Relaxed crystal structures

Ru2CrGe (Fm-3m), relaxed in r2SCAN:
{"group": "Fm-3m", "cell": {"a": 5.964}, "sites": [["Ru", "8c", 0.25, 0.25, 0.25], ["Cr", "4a", 0, 0, 0], ["Ge", "4b", 0.5, 0.5, 0.5]]}

Cd3MnTe4 (Pmm2), relaxed in r2SCAN:
{"group": "Pmm2", "cell": {"a": 4.608, "b": 9.191, "c": 6.488}, "sites": [["Cd", "1a", 0, 0, 0], ["Cd", "2h", 0.5, 0.2544, 0.4989], ["Mn", "1b", 0, 0.5, 0.9977], ["Te", "1c", 0.5, 0, 0.7457], ["Te", "1d", 0.5, 0.5, 0.7649], ["Te", "2g", 0, 0.2572, 0.2433]]}

Mg3MnTe4 (P-4m2), relaxed in r2SCAN:
{"group": "P-4m2", "cell": {"a": 4.545, "c": 12.859}, "sites": [["Mg", "1a", 0, 0, 0], ["Mg", "2f", 0.5, 0.5, 0.2533], ["Mn", "1d", 0, 0, 0.5], ["Te", "2g", 0, 0.5, 0.1267], ["Te", "2g", 0, 0.5, 0.6197]]}

GdAuTe2 (P3m1), relaxed in r2SCAN:
{"group": "P3m1", "cell": {"a": 4.549, "c": 6.971}, "sites": [["Gd", "1a", 0, 0, 0], ["Te", "1b", "1/3", "2/3", 0.234], ["Te", "1c", "2/3", "1/3", 0.74], ["Au", "1b", "1/3", "2/3", 0.6362]]}

LaAuTe2 (P3m1), no spin, relaxed in r2SCAN:
{"group": "P3m1", "cell": {"a": 4.655, "c": 7.072}, "sites": [["La", "1a", 0, 0, 0], ["Te", "1b", "1/3", "2/3", 0.2426], ["Te", "1c", "2/3", "1/3", 0.7271], ["Au", "1b", "1/3", "2/3", 0.6466]]}

LaAuTe2 (P-421m), no spin, relaxed in r2SCAN:
{"group": "P-42_1m", "cell": {"a": 7.108, "c": 5.147}, "sites": [["La", "2c", 0, 0.5, 0.1973], ["Au", "2a", 0, 0, 0], ["Te", "4e", 0.1967, 0.6967, 0.7227]]}

Mg3MnTe4 (Pmn21), relaxed in r2SCAN:
{"group": "Pmn2_1", "cell": {"a": 9.109, "b": 7.883, "c": 7.428}, "sites": [["Mn", "2a", 0, 0.8327, 0], ["Mg", "4b", 0.2496, 0.3328, -0.0001], ["Mg", "2a", 0, 0.1648, 0.4995], ["Te", "2a", 0, 0.8318, 0.37], ["Te", "2a", 0, 0.1614, 0.8771], ["Te", "4b", 0.2531, 0.3313, 0.3775]]}
